Relaxed structures: NiSi2 on InAlP2(001)

The contact is strained to fit the semiconductor's face, in one or more orientations, and the learned potential PET-MAD chose the terminations. DFT then relaxed each cell, with the semiconductor's middle held.

A periodic cell with two interfaces (Al16In16Ni24P36Si40), relaxed in r2SCAN:
132
Lattice="8.0236 0 0 0 8.0236 0 4.0028 3.9867 37.7513" pbc="T T T"
P 2.006 0 0
P 6.018 0 0
P 2.006 4.012 0
P 6.018 4.012 0
In 2.006 2.006 1.552
In 6.018 2.006 1.552
In 2.006 6.018 1.552
In 6.018 6.018 1.552
P 4.012 2.006 3.104
P 8.024 2.006 3.104
P 4.012 6.018 3.104
P 8.024 6.018 3.104
Al 4.012 4.012 4.398
Al 8.024 4.012 4.398
Al 4.012 8.024 4.398
Al 8.024 8.024 4.398
P 2.006 4.007 5.7
P 6.017 4.007 5.7
P 2.006 8.019 5.7
P 6.017 8.019 5.7
In 2.004 2 7.253
In 6.016 2 7.253
In 2.004 6.013 7.253
In 6.016 6.013 7.253
P 4.01 1.996 8.808
P 8.022 1.996 8.808
P 4.01 6.008 8.808
P 8.022 6.008 8.808
Al 4.009 4.001 10.114
Al 8.021 4.001 10.114
Al 4.009 8.013 10.113
Al 8.021 8.013 10.113
P 2.003 3.997 11.403
P 6.015 3.997 11.403
P 2.003 8.008 11.403
P 6.015 8.008 11.403
Ni 2.004 1.99 12.683
Ni 6.016 1.99 12.683
Ni 2.004 6.002 12.683
Ni 6.016 6.002 12.683
Si 4.01 1.989 13.824
Si 8.022 1.989 13.824
Si 2.005 3.996 13.819
Si 6.017 3.996 13.819
Si 4.01 6 13.824
Si 8.022 6 13.824
Si 2.005 8.008 13.819
Si 6.017 8.008 13.819
Ni 4.011 3.994 15.14
Ni 8.022 3.994 15.14
Ni 4.011 8.006 15.14
Ni 8.022 8.006 15.14
Si 4.011 1.988 16.361
Si 8.022 1.988 16.361
Si 2.004 3.993 16.386
Si 6.016 3.993 16.386
Si 4.011 6 16.361
Si 8.022 6 16.361
Si 2.004 8.005 16.386
Si 6.016 8.005 16.386
Ni 2.004 1.987 17.645
Ni 6.016 1.987 17.645
Ni 2.004 5.999 17.645
Ni 6.016 5.999 17.645
Si 2.005 3.993 18.892
Si 6.017 3.993 18.892
Si 4.01 5.999 18.892
Si 8.022 5.999 18.892
Si 2.005 8.005 18.892
Si 6.017 8.005 18.892
Si 4.01 10.011 18.892
Si 8.022 10.011 18.892
Ni 4.011 3.993 20.14
Ni 8.023 3.993 20.14
Ni 4.011 8.005 20.14
Ni 8.023 8.005 20.14
Si 6.017 3.993 21.395
Si 10.029 3.993 21.395
Si 4.011 5.999 21.423
Si 8.023 5.999 21.423
Si 6.017 8.004 21.395
Si 10.029 8.004 21.395
Si 4.011 10.01 21.423
Si 8.023 10.01 21.423
Ni 6.017 5.999 22.638
Ni 10.029 5.999 22.638
Ni 6.017 10.01 22.638
Ni 10.029 10.01 22.638
Si 6.018 3.992 23.951
Si 10.03 3.992 23.951
Si 4.011 5.999 23.964
Si 8.023 5.999 23.964
Si 6.018 8.004 23.951
Si 10.03 8.004 23.951
Si 4.011 10.011 23.964
Si 8.023 10.011 23.964
Ni 4.012 3.993 25.103
Ni 8.024 3.993 25.103
Ni 4.012 8.004 25.103
Ni 8.024 8.004 25.103
P 6.018 3.993 26.359
P 10.029 3.993 26.359
P 6.018 8.004 26.359
P 10.029 8.004 26.359
In 6.012 5.998 27.898
In 10.023 5.998 27.898
In 6.012 10.01 27.898
In 10.023 10.01 27.898
P 4.006 5.996 29.455
P 8.017 5.996 29.455
P 4.006 10.008 29.455
P 8.017 10.008 29.455
Al 4.006 3.99 30.757
Al 8.017 3.99 30.757
Al 4.006 8.001 30.757
Al 8.017 8.001 30.757
P 6.011 3.987 32.058
P 10.023 3.987 32.058
P 6.011 7.999 32.058
P 10.023 7.999 32.058
In 6.009 5.993 33.611
In 10.021 5.993 33.611
In 6.009 10.004 33.611
In 10.021 10.004 33.611
P 4.003 5.993 35.163
P 8.015 5.993 35.163
P 4.003 10.004 35.163
P 8.015 10.004 35.163
Al 4.003 3.987 36.457
Al 8.015 3.987 36.457
Al 4.003 7.998 36.457
Al 8.015 7.998 36.457

A periodic cell with two interfaces (Al16In17Ni22P34Si40), relaxed in r2SCAN:
129
Lattice="4.0118 4.0118 0 -8.0236 8.0236 0 1.1422 -1.1666 36.7484" pbc="T T T"
P -2.006 4.012 0
P 2.006 4.012 0
P -6.018 8.024 0
P -2.006 8.024 0
In -2.006 2.006 1.552
In 2.006 2.006 1.552
In -6.018 6.018 1.552
In -2.006 6.018 1.552
P 0 2.006 3.104
P -4.012 6.018 3.104
P 0 6.018 3.104
P -4.012 10.03 3.104
Al 0 0 4.398
Al -4.012 4.012 4.398
Al 0 4.012 4.398
Al -4.012 8.024 4.398
P -1.993 3.987 5.722
P 1.994 4.042 5.721
P -6.033 8.041 5.67
P -1.987 7.973 5.683
In 1.895 2.012 7.233
In -5.973 6.007 7.151
In -1.918 5.986 7.278
In 1.975 6.025 7.334
P -4.026 9.95 8.595
P -3.984 6.014 8.724
P -0.03 2.052 8.948
P 0.023 6.011 8.971
Al 3.979 3.868 9.895
Al -3.959 8.032 9.984
Al -0.128 8.109 10.13
Al -0.103 4.053 10.405
P -6.029 7.743 11.068
Ni 0.604 1.836 11.366
P 2.233 3.393 11.4
P -2.095 8.374 11.397
P -2.235 4.552 11.505
Si -1.784 6.569 12.668
Si -0.931 3.008 12.775
Si 0.812 4.921 12.832
Ni -2.329 10.144 12.798
Ni 0.678 7.125 12.991
Si -4.509 10.433 13.034
Ni 3.103 4.756 13.119
Si -6.642 8.404 13.086
Si -5.066 6.915 14.597
Si -3.067 8.94 14.651
Ni -0.134 3.979 14.81
Si -2.512 4.272 14.777
Si -0.407 6.343 14.804
Ni -2.731 6.616 14.785
Ni -5.504 9.351 14.814
Si 0.168 1.672 14.926
Si 2.175 3.657 14.874
Si -3.8 5.627 16.588
Si -1.773 7.659 16.6
Si -6.459 8.276 16.632
Ni -2.11 9.981 16.612
Si -4.423 10.31 16.631
Si -1.168 2.961 16.666
Ni 3.218 4.616 16.737
Si 0.893 4.989 16.68
Ni 0.553 7.303 16.739
Si 0.254 1.614 18.54
Ni -0.12 3.943 18.536
Si -2.434 4.349 18.522
Si -0.5 6.265 18.51
Ni -2.801 6.654 18.494
Si -5.114 6.981 18.466
Si -3.127 8.973 18.47
Ni -5.446 9.3 18.528
Si 2.213 3.595 18.556
Si -3.83 5.61 20.344
Ni 0.551 7.306 20.312
Ni -2.133 9.991 20.309
Si 1.547 0.275 20.406
Si 3.559 2.297 20.422
Si -1.148 2.904 20.393
Ni 3.25 4.612 20.396
Si 0.945 5.002 20.389
Si -1.757 7.674 20.352
Ni -0.093 3.962 22.137
Ni -2.789 6.639 22.145
Si -2.378 4.313 22.184
Si -0.429 6.304 22.212
Si -5.128 6.983 22.185
Si -3.21 8.943 22.169
Ni 2.539 1.275 22.303
Si 0.212 1.649 22.314
Si 2.265 3.613 22.333
Si -1.736 7.682 23.948
Ni -2.195 9.905 23.877
Ni -3.4 3.41 23.954
Si -3.83 5.638 23.969
Si 1.522 0.133 24.122
Si -1.159 2.947 24.176
Ni 3.338 4.648 24.151
Si 3.596 2.33 24.288
In 0.829 4.838 24.468
P -4.908 6.721 25.609
P -0.789 6.737 25.729
In -0.837 1.212 26.724
In -4.822 9.146 26.674
In -0.953 4.289 26.952
In -0.878 8.77 27.263
P 1.178 0.891 28.313
P 1.174 4.845 28.383
P -3.016 8.888 28.515
P -2.811 4.841 28.614
Al 1.187 2.853 29.698
Al -6.897 6.928 29.711
Al 1.146 6.794 29.789
Al -2.898 6.887 29.816
P -0.824 2.835 31.041
P 3.157 2.859 31.046
P -4.917 6.86 31.059
P -0.869 6.86 31.071
In -0.864 4.851 32.608
In 3.148 4.851 32.608
In -4.875 8.863 32.608
In -0.864 8.863 32.608
P 1.142 0.839 34.16
P -2.87 4.851 34.16
P 1.142 4.851 34.16
P -2.87 8.863 34.16
Al 1.142 2.845 35.454
Al -2.87 6.857 35.454
Al 1.142 6.857 35.454
Al -2.87 10.869 35.454
